Relaxed crystal structures

Ca3UAs4 (I4/mmm), relaxed in r2SCAN+rVV10:
{"group": "I4/mmm", "cell": {"a": 5.833, "c": 11.824}, "sites": [["Ca", "2a", 0, 0, 0], ["Ca", "4d", 0, 0.5, 0.25], ["U", "2b", 0, 0, 0.5], ["As", "4c", 0, 0.5, 0], ["As", "4e", 0, 0, 0.2757]]}

Ca3HgO4 (P-3m1), relaxed in r2SCAN+rVV10:
{"group": "P-3m1", "cell": {"a": 3.442, "c": 11.774}, "sites": [["Hg", "1a", 0, 0, 0], ["O", "2c", 0, 0, 0.1666], ["Ca", "2d", "1/3", "2/3", 0.2673], ["O", "2d", "2/3", "1/3", 0.3841], ["Ca", "1b", 0, 0, 0.5]]}

Ca3UN4 (I4/mmm), relaxed in r2SCAN+rVV10:
{"group": "I4/mmm", "cell": {"a": 4.865, "c": 9.858}, "sites": [["Ca", "2a", 0, 0, 0], ["Ca", "4d", 0, 0.5, 0.25], ["U", "2b", 0, 0, 0.5], ["N", "4c", 0, 0.5, 0], ["N", "4e", 0, 0, 0.2971]]}

Ca3PtN4 (Immm), relaxed in r2SCAN+rVV10:
{"group": "Immm", "cell": {"a": 3.728, "b": 4.425, "c": 12.532}, "sites": [["Pt", "2a", 0, 0, 0], ["Ca", "2c", 0.5, 0.5, 0], ["Ca", "4j", 0.5, 0, 0.1894], ["N", "8l", 0, 0.3275, 0.1264]]}

Ca3HgO4 (C2/m), relaxed in r2SCAN+rVV10:
{"group": "C2/m", "cell": {"a": 5.926, "b": 3.444, "c": 11.609, "beta": 98.07}, "sites": [["Hg", "2a", 0, 0, 0], ["O", "4i", 0.9003, 0, 0.1561], ["Ca", "4i", 0.5991, 0, 0.2615], ["O", "4i", 0.3007, 0, 0.3811], ["Ca", "2c", 0, 0, 0.5]]}

Ca3PdO4 (C2/m), relaxed in r2SCAN+rVV10:
{"group": "C2/m", "cell": {"a": 6.151, "b": 3.208, "c": 10.701, "beta": 93.39}, "sites": [["Pd", "2b", 0, 0.5, 0], ["O", "4i", 0.9759, 0, 0.123], ["Ca", "4i", 0.301, 0, 0.2407], ["O", "4i", 0.6539, 0, 0.3707], ["Ca", "2c", 0, 0, 0.5]]}

Ca3PtO4 (C2/m), relaxed in r2SCAN+rVV10:
{"group": "C2/m", "cell": {"a": 6.246, "b": 3.227, "c": 10.575, "beta": 93.15}, "sites": [["Pt", "2b", 0, 0.5, 0], ["O", "4i", 0.9793, 0, 0.122], ["Ca", "4i", 0.2985, 0, 0.2392], ["O", "4i", 0.6535, 0, 0.37], ["Ca", "2c", 0, 0, 0.5]]}

Ca3PtO4 (Immm), relaxed in r2SCAN+rVV10:
{"group": "Immm", "cell": {"a": 3.311, "b": 5.68, "c": 11.259}, "sites": [["Ca", "2a", 0, 0, 0], ["Ca", "4j", 0.5, 0, 0.287], ["Pt", "2c", 0.5, 0.5, 0], ["O", "8l", 0, 0.2529, 0.3725]]}

Ca3PdS4 (C2/m), relaxed in r2SCAN+rVV10:
{"group": "C2/m", "cell": {"a": 7.236, "b": 3.789, "c": 12.638, "beta": 92.11}, "sites": [["Pd", "2b", 0, 0.5, 0], ["S", "4i", 1.0009, 0, 0.1156], ["Ca", "4i", 0.3258, 0, 0.239], ["S", "4i", 0.6629, 0, 0.3695], ["Ca", "2c", 0, 0, 0.5]]}

Ca3UN4 (Cmmm), relaxed in r2SCAN+rVV10:
{"group": "Cmmm", "cell": {"a": 9.637, "b": 6.897, "c": 3.527}, "sites": [["U", "2a", 0, 0, 0], ["Ca", "2b", 0.5, 0, 0], ["Ca", "4f", 0.25, 0.25, 0.5], ["N", "4g", 0.2127, 0, 0], ["N", "4j", 0, 0.2253, 0.5]]}

Ca3PdO4 (C2/m), relaxed in r2SCAN:
{"group": "C2/m", "cell": {"a": 6.188, "b": 3.215, "c": 10.736, "beta": 93.13}, "sites": [["Pd", "2b", 0, 0.5, 0], ["O", "4i", 0.977, 0, 0.1231], ["Ca", "4i", 0.3003, 0, 0.2407], ["O", "4i", 0.6541, 0, 0.3708], ["Ca", "2c", 0, 0, 0.5]]}

Ca3PdO4 (Immm), relaxed in r2SCAN+rVV10:
{"group": "Immm", "cell": {"a": 3.283, "b": 5.682, "c": 11.246}, "sites": [["Ca", "2a", 0, 0, 0], ["Ca", "4j", 0.5, 0, 0.2864], ["Pd", "2c", 0.5, 0.5, 0], ["O", "8l", 0, 0.2516, 0.3732]]}

Ca3PdO4 (Cmmm), relaxed in r2SCAN+rVV10:
{"group": "Cmmm", "cell": {"a": 17.125, "b": 7.547, "c": 3.322}, "sites": [["Pd", "4e", 0.25, 0.25, 0], ["O", "4g", 0.2724, 0, 0], ["O", "8p", 0.1311, 0.2298, 0], ["Ca", "4h", 0.1412, 0, 0.5], ["Ca", "4h", 0.3641, 0, 0.5], ["Ca", "4i", 0, 0.2405, 0], ["O", "2d", 0, 0, 0.5], ["O", "2c", 0.5, 0, 0.5]]}
